Relaxed surfaces of AsLi2Rh (F-43m)

Miller indices refer to the conventional cell with roughly a = 6.0 Å. A slab's termination, or an adsorbate's site, needn't be the most stable one. Unless it was free, the lattice is the bulk crystal's, which may come from another functional.

A (111) slab (3 As, 6 Li and 3 Rh atoms), relaxed in RPBE with the first 4 atoms held:
12
Lattice="4.2585 0 0 -2.1293 3.688 0 0 0 23.902" pbc="T T F"
Li 2.129 1.229 10.647
Rh 0 0 11.516
As 0 2.459 12.386
Li 2.129 1.229 13.255
Li 0 2.459 7.004
Rh 2.129 1.229 8.24
As 0 0 8.566
Li 0 2.459 9.696
Li 0 0 14.098
Rh 0 2.459 15.136
As 2.129 1.229 15.743
Li 0 0 16.688

A (111) slab with C added as an adsorbate (9 As, 1 C, 18 Li and 9 Rh atoms), relaxed in RPBE with the first 24 atoms held:
37
Lattice="0 7.376 0 -6.3878 3.688 0 0 0 23.902" pbc="T T F"
Li 0 0 5.964
Li -2.129 3.688 5.964
Li -4.259 7.376 5.964
As -2.129 1.229 6.909
As -4.259 4.917 6.909
As 0 4.917 6.909
Rh -4.259 2.459 7.516
Rh 0 2.459 7.516
Rh -2.129 6.147 7.516
Li 0 0 8.554
Li -2.129 3.688 8.554
Li -4.259 7.376 8.554
Li -2.129 1.229 9.397
Li -4.259 4.917 9.397
Li 0 4.917 9.397
As -4.259 2.459 10.266
As 0 2.459 10.266
As -2.129 6.147 10.266
Rh 0 0 11.136
Rh -2.129 3.688 11.136
Rh -4.259 7.376 11.136
Li -2.129 1.229 12.005
Li -4.259 4.917 12.005
Li 0 4.917 12.005
Li -4.108 2.455 12.979
Li -2.279 6.143 12.979
Li 0 2.56 13.055
As 0 7.193 13.631
As -2.253 3.886 14.389
Rh 0 4.919 14.377
As -4.135 7.574 14.389
Rh -1.863 1.411 14.656
Rh -4.525 5.099 14.656
C 0 1.265 15.111
Li -4.33 2.574 15.657
Li -2.058 6.262 15.657
Li 0 3.039 16.065

A (111) slab with C added as an adsorbate (9 As, 1 C, 18 Li and 9 Rh atoms), relaxed in RPBE with the first 24 atoms held:
37
Lattice="0 7.376 0 -6.3878 3.688 0 0 0 23.902" pbc="T T F"
Li 0 0 5.964
Li -2.129 3.688 5.964
Li -4.259 7.376 5.964
As -2.129 1.229 6.909
As -4.259 4.917 6.909
As 0 4.917 6.909
Rh -4.259 2.459 7.516
Rh 0 2.459 7.516
Rh -2.129 6.147 7.516
Li 0 0 8.554
Li -2.129 3.688 8.554
Li -4.259 7.376 8.554
Li -2.129 1.229 9.397
Li -4.259 4.917 9.397
Li 0 4.917 9.397
As -4.259 2.459 10.266
As 0 2.459 10.266
As -2.129 6.147 10.266
Rh 0 0 11.136
Rh -2.129 3.688 11.136
Rh -4.259 7.376 11.136
Li -2.129 1.229 12.005
Li -4.259 4.917 12.005
Li 0 4.917 12.005
Li -4.209 2.43 12.831
Li -0.001 2.433 12.874
Li -2.108 6.161 12.874
As -6.282 3.627 13.802
As -2.007 3.782 13.852
As -4.279 7.223 13.852
Rh -4.157 4.795 14.404
Rh -6.231 8.579 14.404
Rh -2.713 1.566 14.758
C -1.124 0.649 15.134
Li -0.101 2.466 15.625
Li -2.186 6.23 15.625
Li -4.892 2.824 16.037

A (111) slab with C added as an adsorbate (9 As, 1 C, 18 Li and 9 Rh atoms), relaxed in RPBE with the first 24 atoms held:
37
Lattice="0 7.376 0 -6.3878 3.688 0 0 0 23.902" pbc="T T F"
Li 0 0 5.964
Li -2.129 3.688 5.964
Li -4.259 7.376 5.964
As -2.129 1.229 6.909
As -4.259 4.917 6.909
As 0 4.917 6.909
Rh -4.259 2.459 7.516
Rh 0 2.459 7.516
Rh -2.129 6.147 7.516
Li 0 0 8.554
Li -2.129 3.688 8.554
Li -4.259 7.376 8.554
Li -2.129 1.229 9.397
Li -4.259 4.917 9.397
Li 0 4.917 9.397
As -4.259 2.459 10.266
As 0 2.459 10.266
As -2.129 6.147 10.266
Rh 0 0 11.136
Rh -2.129 3.688 11.136
Rh -4.259 7.376 11.136
Li -2.129 1.229 12.005
Li -4.259 4.917 12.005
Li 0 4.917 12.005
Li -6.382 6.141 12.96
Li -2.135 6.141 12.96
Li -4.259 9.834 12.958
As -2.118 3.671 13.91
As -4.259 7.392 13.915
As -0.011 7.359 13.91
Rh -0.007 4.91 14.389
Rh -2.122 8.598 14.389
Rh -4.259 4.908 14.782
Li -4.259 9.77 15.741
Li -0.041 2.481 15.751
Li -2.088 6.169 15.751
C -4.259 4.909 16.49

A (111) slab (9 As, 18 Li and 9 Rh atoms), relaxed in RPBE with the first 24 atoms held:
36
Lattice="0 7.376 0 -6.3878 3.688 0 0 0 23.902" pbc="T T F"
Li 0 0 5.964
Li -2.129 3.688 5.964
Li -4.259 7.376 5.964
As -2.129 1.229 6.909
As -4.259 4.917 6.909
As 0 4.917 6.909
Rh -4.259 2.459 7.516
Rh 0 2.459 7.516
Rh -2.129 6.147 7.516
Li 0 0 8.554
Li -2.129 3.688 8.554
Li -4.259 7.376 8.554
Li -2.129 1.229 9.397
Li -4.259 4.917 9.397
Li 0 4.917 9.397
As -4.259 2.459 10.266
As 0 2.459 10.266
As -2.129 6.147 10.266
Rh 0 0 11.136
Rh -2.129 3.688 11.136
Rh -4.259 7.376 11.136
Li -2.129 1.229 12.005
Li -4.259 4.917 12.005
Li 0 4.917 12.005
Li -4.262 2.461 12.867
Li -0.004 2.459 12.942
Li -2.131 6.15 12.942
As -0.214 0.123 14.167
As -1.933 3.81 14.157
As -4.266 7.145 14.157
Rh -2.389 1.379 14.417
Rh -4.264 4.64 14.413
Rh -6.15 8.749 14.413
Li -0.009 2.463 15.551
Li -2.138 6.153 15.551
Li -4.287 2.475 15.974
